Relaxed structures from a DFT study of the etch step (*O)2SiF2 + H2O(g) → (*O)SiF2(OH) + *OH (H2O breaking the Si-O back bond; once the site has reacted with 1 HF) on amorphous SiO2 with 4.1 OH per nm²

They can include metastable forms and reference structures, such as a clean host or a free molecule. Learned potentials proposed many of the starting structures, and made any amorphous part.

A slab (F2H12O59Si29), relaxed in r2SCAN+rVV10 with the first 34 atoms held:
102
Lattice="12.0481 0 0 -0.1842 12.0409 0 0 0 27.5" pbc="T T F"
H 6.495 8.504 6
H 1.397 2.37 6.221
H 5.891 4.253 6.189
H 11.44 11.547 6.235
O 0.269 11.591 6.618
O 0.771 2.226 6.933
O 8.161 3.645 7.092
H 10.633 4.226 7.212
Si 6.606 3.958 7.436
Si 6.571 8.685 7.449
Si 0.771 0.764 7.654
O 7.192 10.182 7.743
H 2.94 4.14 7.884
Si 9.444 3.98 8.027
O 5.941 2.668 8.148
O 7.549 7.546 8.092
O 5.076 8.57 8.086
O 2.237 0.405 8.21
O 6.488 5.182 8.481
O 9.145 0.083 8.704
O 11.695 0.874 8.784
O 9.067 5.368 8.81
O 3.884 10.753 8.875
O 9.703 2.679 8.951
Si 7.654 6.183 8.968
Si 7.948 10.878 9
Si 3.326 0.06 9.347
Si 10.2 1.178 9.301
Si 4.285 9.267 9.312
O 8.806 9.659 9.647
O 2.968 8.441 9.835
O 6.863 11.426 10.101
O 5.329 9.28 10.562
O 2.308 11.819 10.685
Si 2.951 4.265 9.352
O 2.965 5.864 9.492
Si 5.349 2.515 9.646
O 4.478 1.15 9.658
O 4.323 3.705 9.999
O 1.724 3.573 10.189
O 7.356 6.474 10.525
O 6.604 2.64 10.647
Si 2.864 7.019 10.585
O 10.262 1.034 10.905
Si 9.273 9.533 11.195
O 1.452 6.795 11.35
O 10.821 9.91 11.388
O 4.168 7.03 11.563
Si 1.286 3.241 11.728
Si 7.157 11.56 11.707
O 11.726 3.051 11.787
O 9.007 8.058 11.771
O 9.048 3.141 11.902
Si 4.993 8.397 11.911
Si 10.372 2.196 12.038
Si 7.511 2.571 11.991
Si 7.698 7.121 11.954
O 8.382 10.566 12.07
Si 2.067 0.271 12.157
O 7.758 0.982 12.181
O 2.047 1.895 12.251
O 0.377 11.778 12.34
O 6.437 7.998 12.501
O 1.684 4.523 12.669
Si 11.64 10.417 12.68
Si 1.215 6.077 12.787
O 5.979 11.163 12.756
O 4.024 9.229 12.896
O 8.04 6.032 13.073
O 0.591 9.214 13.078
O 6.697 3.246 13.189
O 2.816 11.599 13.279
O 11.74 6.142 13.356
O 10.423 1.484 13.486
O 2.038 7.043 13.828
H 7.2 3.651 13.917
O 10.645 10.857 13.895
Si 3.445 10.277 13.984
Si 1.287 8.418 14.316
H 7.99 9.81 14.312
Si 6.141 11.033 14.378
Si 10.721 0.314 14.55
Si 8.278 6.137 14.676
O 7.149 9.812 14.788
Si 11.292 6.553 14.887
O 9.719 6.851 14.933
O 2.361 9.476 14.909
O 4.665 10.73 14.947
O 6.89 0.356 15.05
O 8.244 4.569 15.101
O 0.049 0.725 15.3
O 0.097 7.904 15.297
H 7.051 7.909 15.336
O 7.136 6.952 15.46
O 9.494 0.227 15.603
O 11.561 5.349 15.936
H 0.358 0.179 16.026
H 8.312 4.271 16.01
Si 8.046 0.644 16.126
H 0.408 5.051 16.104
F 8.014 2.179 16.482
F 7.574 11.915 17.463

A slab (F2H14O60Si29), relaxed in r2SCAN+rVV10 with the first 34 atoms held:
105
Lattice="12.0481 0 0 -0.1842 12.0409 0 0 0 27.5" pbc="T T F"
H 6.495 8.504 6
H 1.397 2.37 6.221
H 5.891 4.253 6.189
H 11.44 11.547 6.235
O 0.269 11.591 6.618
O 0.771 2.226 6.933
O 8.161 3.645 7.092
H 10.633 4.226 7.212
Si 6.606 3.958 7.436
Si 6.571 8.685 7.449
Si 0.771 0.764 7.654
O 7.192 10.182 7.743
H 2.94 4.14 7.884
Si 9.444 3.98 8.027
O 5.941 2.668 8.148
O 7.549 7.546 8.092
O 5.076 8.57 8.086
O 2.237 0.405 8.21
O 6.488 5.182 8.481
O 9.145 0.083 8.704
O 11.695 0.874 8.784
O 9.067 5.368 8.81
O 3.884 10.753 8.875
O 9.703 2.679 8.951
Si 7.654 6.183 8.968
Si 7.948 10.878 9
Si 3.326 0.06 9.347
Si 10.2 1.178 9.301
Si 4.285 9.267 9.312
O 8.806 9.659 9.647
O 2.968 8.441 9.835
O 6.863 11.426 10.101
O 5.329 9.28 10.562
O 2.308 11.819 10.685
Si 2.954 4.265 9.351
O 2.969 5.864 9.491
Si 5.351 2.514 9.645
O 4.478 1.15 9.658
O 4.323 3.704 10.001
O 1.725 3.573 10.189
O 7.361 6.472 10.527
O 6.608 2.643 10.64
Si 2.866 7.019 10.585
O 10.262 1.035 10.905
Si 9.278 9.536 11.194
O 1.453 6.781 11.348
O 10.827 9.905 11.383
O 4.166 7.032 11.567
Si 1.281 3.235 11.722
Si 7.159 11.561 11.708
O 11.724 3.052 11.787
O 9.01 8.062 11.771
O 9.048 3.143 11.902
Si 4.993 8.4 11.914
Si 10.368 2.19 12.046
Si 7.511 2.573 11.987
Si 7.702 7.125 11.954
O 8.388 10.571 12.065
Si 2.066 0.264 12.159
O 7.753 0.986 12.178
O 2.047 1.895 12.262
O 0.374 11.779 12.329
O 6.436 7.992 12.502
O 1.692 4.513 12.676
Si 11.633 10.422 12.683
Si 1.217 6.071 12.786
O 5.985 11.157 12.757
O 4.025 9.232 12.897
O 8.053 6.04 13.079
O 0.591 9.219 13.077
O 6.689 3.257 13.175
O 11.73 6.111 13.342
O 2.82 11.598 13.279
O 10.417 1.489 13.493
O 2.02 7.043 13.829
H 7.192 3.661 13.904
O 10.625 10.858 13.88
Si 3.449 10.279 13.991
Si 1.285 8.43 14.316
H 8.027 9.847 14.373
Si 6.151 11.034 14.382
Si 10.755 0.312 14.561
H 1.907 3.168 14.721
Si 8.273 6.132 14.683
O 7.157 9.81 14.794
Si 11.31 6.557 14.86
O 2.373 9.465 14.911
O 4.674 10.728 14.947
O 6.903 0.357 15.045
O 9.732 6.806 14.962
O 8.216 4.565 15.109
O 0.095 0.562 15.309
H 0.494 1.462 15.347
O 0.077 7.916 15.284
H 7.06 7.921 15.333
O 1.224 2.968 15.367
H 0.687 3.773 15.44
O 7.148 6.965 15.469
O 9.508 0.245 15.6
O 11.78 5.327 15.836
H 8.145 4.261 16.016
Si 8.062 0.645 16.123
F 8.008 2.181 16.487
H 11.926 5.53 16.763
F 7.582 11.913 17.456

A slab (F2H14O60Si29), relaxed in r2SCAN+rVV10 with the first 34 atoms held:
105
Lattice="12.0481 0 0 -0.1842 12.0409 0 0 0 27.5" pbc="T T F"
H 6.495 8.504 6
H 1.397 2.37 6.221
H 5.891 4.253 6.189
H 11.44 11.547 6.235
O 0.269 11.591 6.618
O 0.771 2.226 6.933
O 8.161 3.645 7.092
H 10.633 4.226 7.212
Si 6.606 3.958 7.436
Si 6.571 8.685 7.449
Si 0.771 0.764 7.654
O 7.192 10.182 7.743
H 2.94 4.14 7.884
Si 9.444 3.98 8.027
O 5.941 2.668 8.148
O 7.549 7.546 8.092
O 5.076 8.57 8.086
O 2.237 0.405 8.21
O 6.488 5.182 8.481
O 9.145 0.083 8.704
O 11.695 0.874 8.784
O 9.067 5.368 8.81
O 3.884 10.753 8.875
O 9.703 2.679 8.951
Si 7.654 6.183 8.968
Si 7.948 10.878 9
Si 3.326 0.06 9.347
Si 10.2 1.178 9.301
Si 4.285 9.267 9.312
O 8.806 9.659 9.647
O 2.968 8.441 9.835
O 6.863 11.426 10.101
O 5.329 9.28 10.562
O 2.308 11.819 10.685
Si 2.942 4.265 9.354
O 2.961 5.864 9.496
Si 5.346 2.517 9.644
O 4.48 1.148 9.658
O 4.314 3.702 9.999
O 1.711 3.579 10.194
O 7.367 6.473 10.529
O 6.603 2.653 10.642
Si 2.863 7.021 10.589
O 10.256 1.028 10.903
Si 9.281 9.542 11.194
O 1.453 6.797 11.359
O 10.83 9.914 11.376
O 4.168 7.033 11.566
Si 1.281 3.239 11.735
Si 7.159 11.565 11.705
O 11.725 3.029 11.812
O 9.012 8.069 11.777
O 9.051 3.14 11.903
Si 4.994 8.399 11.913
Si 7.51 2.579 11.985
Si 7.705 7.128 11.956
Si 10.364 2.176 12.051
O 8.392 10.58 12.066
Si 2.075 0.278 12.158
O 7.741 0.991 12.179
O 2.063 1.902 12.249
O 0.381 11.795 12.334
O 6.439 7.996 12.502
O 1.671 4.524 12.675
Si 11.654 10.425 12.665
Si 1.209 6.078 12.793
O 5.983 11.16 12.754
O 4.029 9.233 12.899
O 0.622 9.226 13.042
O 8.052 6.044 13.086
O 6.698 3.269 13.178
O 11.723 6.15 13.349
O 2.83 11.605 13.272
O 10.374 1.449 13.488
O 2.02 7.046 13.841
H 7.201 3.68 13.9
O 10.663 10.84 13.884
Si 3.452 10.287 13.985
Si 1.294 8.446 14.3
H 8.026 9.875 14.351
Si 6.143 11.049 14.376
Si 10.731 0.285 14.56
Si 8.26 6.164 14.69
O 7.169 9.843 14.795
Si 11.312 6.597 14.872
O 2.374 9.48 14.906
O 4.673 10.731 14.948
O 6.874 0.382 15.046
O 9.73 6.805 14.96
O 8.179 4.609 15.18
O 0.049 0.598 15.344
O 0.078 7.963 15.272
H 7.062 7.977 15.316
O 7.144 7.021 15.461
O 9.474 0.186 15.588
H 12.009 1.401 15.895
O 11.759 5.429 15.929
Si 8.042 0.616 16.121
H 7.896 4.402 16.073
H 11.29 3.706 16.312
F 8.067 2.155 16.505
H 0.42 5.654 16.536
O 11.129 2.807 16.642
H 10.172 2.735 16.707
F 7.542 11.891 17.453

A slab (F2H14O60Si29), relaxed in r2SCAN+rVV10 with the first 34 atoms held:
105
Lattice="12.0481 0 0 -0.1842 12.0409 0 0 0 27.5" pbc="T T F"
H 6.495 8.504 6
H 1.397 2.37 6.221
H 5.891 4.253 6.189
H 11.44 11.547 6.235
O 0.269 11.591 6.618
O 0.771 2.226 6.933
O 8.161 3.645 7.092
H 10.633 4.226 7.212
Si 6.606 3.958 7.436
Si 6.571 8.685 7.449
Si 0.771 0.764 7.654
O 7.192 10.182 7.743
H 2.94 4.14 7.884
Si 9.444 3.98 8.027
O 5.941 2.668 8.148
O 7.549 7.546 8.092
O 5.076 8.57 8.086
O 2.237 0.405 8.21
O 6.488 5.182 8.481
O 9.145 0.083 8.704
O 11.695 0.874 8.784
O 9.067 5.368 8.81
O 3.884 10.753 8.875
O 9.703 2.679 8.951
Si 7.654 6.183 8.968
Si 7.948 10.878 9
Si 3.326 0.06 9.347
Si 10.2 1.178 9.301
Si 4.285 9.267 9.312
O 8.806 9.659 9.647
O 2.968 8.441 9.835
O 6.863 11.426 10.101
O 5.329 9.28 10.562
O 2.308 11.819 10.685
Si 2.95 4.27 9.351
O 2.97 5.868 9.492
Si 5.347 2.516 9.645
O 4.478 1.149 9.659
O 4.32 3.704 9.998
O 1.719 3.581 10.187
O 7.361 6.477 10.526
O 6.602 2.639 10.645
Si 2.861 7.02 10.59
O 10.265 1.037 10.906
Si 9.273 9.535 11.194
O 1.453 6.789 11.355
O 10.819 9.924 11.378
O 4.168 7.033 11.566
Si 1.289 3.255 11.729
Si 7.156 11.562 11.707
O 11.728 3.056 11.795
O 9.01 8.063 11.775
O 9.045 3.145 11.895
Si 4.994 8.397 11.913
Si 10.37 2.205 12.032
Si 7.508 2.571 11.989
Si 7.702 7.12 11.958
O 8.383 10.568 12.073
Si 2.069 0.285 12.151
O 7.762 0.983 12.179
O 2.053 1.907 12.246
O 0.373 11.805 12.336
O 6.439 7.996 12.503
O 1.69 4.528 12.671
Si 11.656 10.425 12.658
Si 1.216 6.081 12.801
O 5.977 11.164 12.752
O 4.025 9.238 12.894
O 0.627 9.239 13.036
O 8.053 6.03 13.072
O 6.696 3.243 13.188
O 2.812 11.614 13.278
O 11.74 6.147 13.361
O 10.414 1.493 13.486
O 2.039 7.067 13.822
H 7.209 3.636 13.917
O 10.672 10.853 13.893
Si 3.44 10.287 13.977
Si 1.284 8.438 14.299
H 7.941 9.759 14.26
Si 6.131 11.029 14.376
Si 10.689 0.303 14.527
Si 8.318 6.089 14.674
O 7.133 9.805 14.786
Si 11.335 6.562 14.912
O 2.348 9.503 14.904
O 4.653 10.739 14.945
O 8.319 4.507 15.048
O 9.744 6.81 14.954
O 6.868 0.353 15.054
O -0.002 0.743 15.335
O 0.067 7.973 15.257
H 7.052 7.814 15.379
O 7.161 6.86 15.485
O 9.467 0.218 15.578
H 0.467 0.065 15.827
H 8.475 4.155 15.927
O 11.859 5.499 15.984
Si 8.026 0.635 16.125
H 11.51 4.59 16.1
H 11.524 2.313 16.245
F 7.983 2.163 16.501
O 10.998 3.045 16.611
F 7.579 11.891 17.459
H 11.13 3.002 17.562

A slab (F2H14O60Si29), relaxed in r2SCAN+rVV10 with the first 34 atoms held:
105
Lattice="12.0481 0 0 -0.1842 12.0409 0 0 0 27.5" pbc="T T F"
H 6.495 8.504 6
H 1.397 2.37 6.221
H 5.891 4.253 6.189
H 11.44 11.547 6.235
O 0.269 11.591 6.618
O 0.771 2.226 6.933
O 8.161 3.645 7.092
H 10.633 4.226 7.212
Si 6.606 3.958 7.436
Si 6.571 8.685 7.449
Si 0.771 0.764 7.654
O 7.192 10.182 7.743
H 2.94 4.14 7.884
Si 9.444 3.98 8.027
O 5.941 2.668 8.148
O 7.549 7.546 8.092
O 5.076 8.57 8.086
O 2.237 0.405 8.21
O 6.488 5.182 8.481
O 9.145 0.083 8.704
O 11.695 0.874 8.784
O 9.067 5.368 8.81
O 3.884 10.753 8.875
O 9.703 2.679 8.951
Si 7.654 6.183 8.968
Si 7.948 10.878 9
Si 3.326 0.06 9.347
Si 10.2 1.178 9.301
Si 4.285 9.267 9.312
O 8.806 9.659 9.647
O 2.968 8.441 9.835
O 6.863 11.426 10.101
O 5.329 9.28 10.562
O 2.308 11.819 10.685
Si 2.944 4.266 9.351
O 2.953 5.865 9.491
Si 5.345 2.52 9.645
O 4.477 1.152 9.659
O 4.318 3.709 9.997
O 1.721 3.57 10.19
O 7.361 6.476 10.524
Si 2.859 7.02 10.586
O 6.59 2.658 10.661
O 10.261 1.029 10.904
Si 9.278 9.541 11.194
O 1.449 6.798 11.356
O 10.825 9.919 11.385
O 4.168 7.024 11.558
Si 1.289 3.239 11.732
Si 7.154 11.558 11.708
O 11.731 3.041 11.792
O 9.01 8.068 11.771
O 9.053 3.136 11.892
Si 4.994 8.391 11.908
Si 10.375 2.187 12.04
Si 7.515 2.575 11.99
Si 7.708 7.122 11.953
O 8.391 10.58 12.066
Si 2.072 0.27 12.16
O 7.734 0.986 12.182
O 2.059 1.896 12.254
O 0.381 11.784 12.347
O 6.436 7.986 12.5
O 1.685 4.524 12.668
Si 11.639 10.423 12.683
Si 1.206 6.077 12.791
O 5.98 11.142 12.752
O 4.02 9.217 12.894
O 8.062 6.031 13.065
O 0.59 9.218 13.076
O 6.752 3.274 13.218
O 2.826 11.594 13.276
O 11.731 6.143 13.356
O 10.415 1.475 13.484
O 2.03 7.04 13.834
H 7.337 3.697 13.879
O 10.639 10.86 13.894
Si 3.446 10.268 13.982
Si 1.278 8.42 14.316
H 8.02 9.817 14.371
Si 6.147 11.011 14.376
Si 10.713 0.315 14.56
Si 8.271 6.119 14.679
O 7.147 9.782 14.784
Si 11.293 6.547 14.897
O 9.714 6.817 14.939
O 2.36 9.47 14.907
O 4.67 10.706 14.944
O 6.898 0.332 15.037
H 5.288 4.069 15.237
O 8.21 4.589 15.204
O 0.046 0.721 15.301
O 0.083 7.912 15.293
H 7.016 7.916 15.256
O 7.094 6.96 15.406
O 9.49 0.223 15.614
H 7.457 4.381 15.796
H 5.598 5.416 15.894
O 11.61 5.355 15.939
O 5.628 4.463 16.048
H 0.291 0.262 16.106
Si 8.035 0.624 16.14
H 0.461 5.19 16.224
F 7.967 2.143 16.516
F 7.563 11.844 17.446

A slab (F2H14O60Si29), relaxed in r2SCAN+rVV10 with the first 34 atoms held:
105
Lattice="12.0481 0 0 -0.1842 12.0409 0 0 0 27.5" pbc="T T F"
H 6.495 8.504 6
H 1.397 2.37 6.221
H 5.891 4.253 6.189
H 11.44 11.547 6.235
O 0.269 11.591 6.618
O 0.771 2.226 6.933
O 8.161 3.645 7.092
H 10.633 4.226 7.212
Si 6.606 3.958 7.436
Si 6.571 8.685 7.449
Si 0.771 0.764 7.654
O 7.192 10.182 7.743
H 2.94 4.14 7.884
Si 9.444 3.98 8.027
O 5.941 2.668 8.148
O 7.549 7.546 8.092
O 5.076 8.57 8.086
O 2.237 0.405 8.21
O 6.488 5.182 8.481
O 9.145 0.083 8.704
O 11.695 0.874 8.784
O 9.067 5.368 8.81
O 3.884 10.753 8.875
O 9.703 2.679 8.951
Si 7.654 6.183 8.968
Si 7.948 10.878 9
Si 3.326 0.06 9.347
Si 10.2 1.178 9.301
Si 4.285 9.267 9.312
O 8.806 9.659 9.647
O 2.968 8.441 9.835
O 6.863 11.426 10.101
O 5.329 9.28 10.562
O 2.308 11.819 10.685
Si 2.959 4.263 9.354
O 2.978 5.861 9.486
Si 5.348 2.512 9.633
O 4.48 1.149 9.662
O 4.333 3.704 10.008
O 1.738 3.557 10.19
O 7.361 6.452 10.542
O 6.648 2.642 10.577
Si 2.867 7.016 10.583
O 10.256 1.007 10.903
Si 9.273 9.546 11.203
O 1.461 6.768 11.345
O 10.835 9.865 11.391
O 4.175 7.027 11.556
Si 1.308 3.226 11.733
Si 7.151 11.571 11.718
O 11.751 3.009 11.801
O 9.094 3.126 11.846
O 8.969 8.074 11.784
Si 7.553 2.596 11.91
Si 4.971 8.412 11.912
Si 10.398 2.155 12.042
Si 7.663 7.144 11.966
O 8.428 10.644 12.038
Si 2.07 0.253 12.162
O 7.66 1.027 12.229
O 2.061 1.88 12.269
O 0.382 11.753 12.325
O 6.415 8.032 12.506
O 1.701 4.505 12.669
Si 11.666 10.375 12.678
Si 1.235 6.064 12.795
O 5.987 11.145 12.768
O 3.978 9.239 12.866
O 6.819 3.503 13.048
H 7.189 4.412 13.083
O 7.923 6.052 13.145
O 0.624 9.179 13.075
O 11.76 6.136 13.349
O 2.816 11.601 13.292
O 10.395 1.451 13.492
O 2.079 7.027 13.812
O 10.689 10.817 13.891
Si 3.431 10.264 13.991
Si 1.319 8.388 14.325
Si 6.084 11.205 14.407
Si 10.704 0.252 14.552
H 6.362 3.301 14.617
Si 8.27 6.439 14.731
O 9.725 7.143 14.714
Si 11.242 6.615 14.84
O 6.477 0.692 14.911
O 2.373 9.453 14.921
O 4.655 10.693 14.943
O 7.25 10.245 14.985
H 7.177 8.359 15.224
H 8.083 10.705 15.215
O 0.15 7.857 15.311
O -0.006 0.63 15.383
H 0.321 1.53 15.36
O 7.155 7.397 15.364
O 9.422 0.002 15.522
O 8.42 5.049 15.543
O 6.307 3.231 15.602
H 7.649 4.501 15.771
O 11.341 5.39 15.888
Si 6.383 1.719 16.136
H 10.492 4.989 16.114
H 9.147 0.652 16.177
F 7.685 1.565 17.036
F 5.18 1.39 17.083

A slab (F2H14O60Si29), relaxed in r2SCAN+rVV10 with the first 34 atoms held:
105
Lattice="12.0481 0 0 -0.1842 12.0409 0 0 0 27.5" pbc="T T F"
H 6.495 8.504 6
H 1.397 2.37 6.221
H 5.891 4.253 6.189
H 11.44 11.547 6.235
O 0.269 11.591 6.618
O 0.771 2.226 6.933
O 8.161 3.645 7.092
H 10.633 4.226 7.212
Si 6.606 3.958 7.436
Si 6.571 8.685 7.449
Si 0.771 0.764 7.654
O 7.192 10.182 7.743
H 2.94 4.14 7.884
Si 9.444 3.98 8.027
O 5.941 2.668 8.148
O 7.549 7.546 8.092
O 5.076 8.57 8.086
O 2.237 0.405 8.21
O 6.488 5.182 8.481
O 9.145 0.083 8.704
O 11.695 0.874 8.784
O 9.067 5.368 8.81
O 3.884 10.753 8.875
O 9.703 2.679 8.951
Si 7.654 6.183 8.968
Si 7.948 10.878 9
Si 3.326 0.06 9.347
Si 10.2 1.178 9.301
Si 4.285 9.267 9.312
O 8.806 9.659 9.647
O 2.968 8.441 9.835
O 6.863 11.426 10.101
O 5.329 9.28 10.562
O 2.308 11.819 10.685
Si 2.967 4.263 9.35
O 2.982 5.863 9.482
Si 5.356 2.51 9.643
O 4.478 1.151 9.659
O 4.34 3.708 10.004
O 1.744 3.565 10.184
O 7.366 6.446 10.546
O 6.632 2.633 10.621
Si 2.869 7.015 10.578
O 10.26 1.021 10.902
Si 9.259 9.536 11.204
O 1.455 6.778 11.335
O 10.813 9.883 11.396
O 4.172 7.025 11.556
Si 1.298 3.232 11.719
Si 7.14 11.558 11.716
O 11.738 3.052 11.757
O 8.987 8.057 11.782
O 9.073 3.137 11.862
Si 4.971 8.409 11.909
Si 10.394 2.188 12.025
Si 7.54 2.571 11.963
Si 7.671 7.138 11.968
O 8.382 10.59 12.054
Si 2.055 0.259 12.156
O 7.717 0.992 12.219
O 2.042 1.883 12.253
O 0.368 11.756 12.316
O 6.417 8.028 12.497
O 1.696 4.51 12.664
Si 11.638 10.394 12.682
O 5.938 11.171 12.739
Si 1.223 6.064 12.773
O 3.97 9.225 12.869
O 0.587 9.187 13.079
O 6.798 3.322 13.184
O 7.946 6.088 13.176
H 7.074 4.236 13.338
O 11.746 6.121 13.339
O 2.791 11.591 13.288
O 10.452 1.493 13.474
O 2.047 7.024 13.813
O 10.668 10.846 13.904
Si 3.419 10.261 13.98
Si 1.287 8.391 14.315
Si 6.021 11.316 14.376
Si 10.725 0.306 14.538
O 6.285 0.838 14.779
Si 8.193 6.487 14.758
Si 11.301 6.521 14.873
O 9.744 6.875 14.921
O 2.348 9.454 14.914
O 4.635 10.704 14.934
O 7.251 10.468 14.996
H 7.314 8.586 15.155
H 8.059 10.98 15.219
O 0.052 0.745 15.287
O 7.225 7.631 15.316
O 0.117 7.854 15.303
O 9.451 0.181 15.544
O 7.834 5.126 15.599
H 9.059 1.036 15.816
F 5.484 3.129 15.803
H 8.175 3.359 15.806
Si 6.47 1.911 15.949
H 0.321 4.843 15.945
O 11.522 5.289 15.896
H 0.361 0.202 16.015
O 7.997 2.429 16.05
H 7.03 5.198 16.123
F 6.115 1.209 17.313

A slab (F2H14O60Si29), relaxed in r2SCAN+rVV10 with the first 34 atoms held:
105
Lattice="12.0481 0 0 -0.1842 12.0409 0 0 0 27.5" pbc="T T F"
H 6.495 8.504 6
H 1.397 2.37 6.221
H 5.891 4.253 6.189
H 11.44 11.547 6.235
O 0.269 11.591 6.618
O 0.771 2.226 6.933
O 8.161 3.645 7.092
H 10.633 4.226 7.212
Si 6.606 3.958 7.436
Si 6.571 8.685 7.449
Si 0.771 0.764 7.654
O 7.192 10.182 7.743
H 2.94 4.14 7.884
Si 9.444 3.98 8.027
O 5.941 2.668 8.148
O 7.549 7.546 8.092
O 5.076 8.57 8.086
O 2.237 0.405 8.21
O 6.488 5.182 8.481
O 9.145 0.083 8.704
O 11.695 0.874 8.784
O 9.067 5.368 8.81
O 3.884 10.753 8.875
O 9.703 2.679 8.951
Si 7.654 6.183 8.968
Si 7.948 10.878 9
Si 3.326 0.06 9.347
Si 10.2 1.178 9.301
Si 4.285 9.267 9.312
O 8.806 9.659 9.647
O 2.968 8.441 9.835
O 6.863 11.426 10.101
O 5.329 9.28 10.562
O 2.308 11.819 10.685
Si 2.966 4.263 9.349
O 2.973 5.862 9.486
Si 5.354 2.512 9.642
O 4.477 1.152 9.66
O 4.341 3.711 10.003
O 1.746 3.553 10.177
O 7.366 6.445 10.546
O 6.629 2.635 10.621
Si 2.864 7.016 10.581
O 10.26 1.023 10.903
Si 9.259 9.538 11.204
O 1.452 6.779 11.342
O 10.813 9.881 11.399
O 4.17 7.026 11.558
Si 1.3 3.23 11.714
Si 7.14 11.561 11.715
O 11.738 3.056 11.753
O 8.985 8.059 11.783
O 9.072 3.144 11.85
Si 4.968 8.411 11.91
Si 10.392 2.195 12.02
Si 7.54 2.574 11.96
Si 7.669 7.141 11.967
O 8.381 10.592 12.053
Si 2.054 0.254 12.156
O 7.719 0.995 12.218
O 2.036 1.881 12.26
O 0.365 11.756 12.31
O 6.414 8.027 12.498
O 1.705 4.507 12.654
Si 11.637 10.397 12.686
O 5.937 11.176 12.737
Si 1.224 6.056 12.779
O 3.97 9.228 12.87
O 0.584 9.191 13.087
O 6.806 3.327 13.184
O 7.948 6.092 13.178
H 7.074 4.247 13.319
O 11.738 6.101 13.331
O 2.789 11.589 13.288
O 10.444 1.514 13.477
O 2.036 7.025 13.817
O 10.663 10.855 13.9
Si 3.415 10.259 13.986
Si 1.284 8.395 14.323
Si 6.018 11.319 14.374
Si 10.725 0.31 14.534
O 6.278 0.842 14.777
Si 8.194 6.494 14.757
Si 11.32 6.511 14.86
O 9.754 6.837 14.94
O 2.355 9.443 14.92
O 4.637 10.703 14.933
O 7.254 10.477 14.992
H 7.33 8.609 15.139
H 8.061 10.994 15.213
O 0.081 0.601 15.296
O 7.247 7.654 15.313
O 0.1 7.859 15.301
O 9.439 0.211 15.526
H 0.319 1.509 15.49
O 7.816 5.143 15.611
H 9.033 1.067 15.771
F 5.459 3.128 15.794
H 8.133 3.384 15.784
O 11.712 5.24 15.79
Si 6.454 1.917 15.945
O 7.976 2.455 16.042
H 6.975 5.203 16.077
H 11.685 5.349 16.743
F 6.11 1.218 17.313

A slab (F2H14O60Si29), relaxed in r2SCAN+rVV10 with the first 34 atoms held:
105
Lattice="12.0481 0 0 -0.1842 12.0409 0 0 0 27.5" pbc="T T F"
H 6.495 8.504 6
H 1.397 2.37 6.221
H 5.891 4.253 6.189
H 11.44 11.547 6.236
O 0.269 11.59 6.618
O 0.771 2.226 6.933
O 8.161 3.645 7.092
H 10.634 4.226 7.212
Si 6.606 3.958 7.436
Si 6.571 8.685 7.449
Si 0.771 0.764 7.654
O 7.192 10.182 7.744
H 2.94 4.14 7.884
Si 9.444 3.98 8.027
O 5.941 2.668 8.148
O 7.549 7.546 8.092
O 5.076 8.57 8.086
O 2.237 0.405 8.21
O 6.488 5.182 8.481
O 9.145 0.083 8.704
O 11.695 0.874 8.784
O 9.067 5.368 8.81
O 3.884 10.753 8.875
O 9.703 2.679 8.951
Si 7.654 6.183 8.968
Si 7.948 10.878 9
Si 3.326 0.06 9.346
Si 10.2 1.178 9.301
Si 4.285 9.267 9.312
O 8.806 9.659 9.647
O 2.968 8.441 9.835
O 6.863 11.426 10.101
O 5.329 9.28 10.562
O 2.308 11.819 10.685
Si 2.954 4.269 9.351
O 2.98 5.866 9.494
Si 5.347 2.515 9.644
O 4.481 1.149 9.66
O 4.324 3.704 10.002
O 1.724 3.577 10.183
O 7.34 6.469 10.526
Si 2.871 7.021 10.589
O 6.598 2.649 10.659
O 10.27 1.047 10.905
Si 9.252 9.516 11.202
O 1.455 6.792 11.344
O 10.795 9.906 11.402
O 4.171 7.038 11.572
Si 1.29 3.247 11.724
Si 7.14 11.533 11.711
O 11.728 3.071 11.784
O 9.01 8.028 11.753
O 9.05 3.152 11.9
Si 4.993 8.409 11.922
Si 10.383 2.206 12.038
Si 7.538 2.537 11.97
Si 7.687 7.12 11.956
Si 2.047 0.27 12.149
O 8.341 10.525 12.072
O 7.795 0.958 12.152
O 2.039 1.895 12.243
O 0.354 11.781 12.3
O 6.439 8.012 12.511
O 1.702 4.524 12.663
Si 11.629 10.419 12.677
O 5.928 11.234 12.75
Si 1.218 6.074 12.78
O 4.017 9.239 12.9
O 8.009 6.018 13.074
O 0.583 9.218 13.075
O 6.73 3.092 13.257
O 11.739 6.123 13.339
O 2.778 11.594 13.276
O 10.426 1.503 13.489
O 2.031 7.043 13.823
H 7.222 3.648 13.906
O 10.67 10.889 13.909
Si 3.428 10.283 13.986
H 6.342 1.627 14.193
Si 1.272 8.415 14.312
Si 6.02 11.382 14.393
Si 10.828 0.353 14.543
Si 8.26 6.104 14.679
O 6.381 0.894 14.844
Si 11.312 6.507 14.884
O 2.348 9.468 14.909
O 4.62 10.787 14.943
O 9.728 6.731 14.954
O 7.187 10.468 15.047
O 8.108 4.534 15.072
H 8.077 10.834 15.112
O 0.215 0.791 15.155
O 0.077 7.886 15.281
H 7.188 7.946 15.411
O 7.16 6.984 15.46
O 9.681 0.266 15.699
H 0.556 0.342 15.931
H 8.2 4.121 15.938
O 11.644 5.307 15.916
H 7.288 1.747 16.074
H 0.501 5.111 16.16
O 7.994 2.141 16.631
Si 9.172 1.108 16.984
F 10.366 1.929 17.592
F 8.725 0.05 18.056
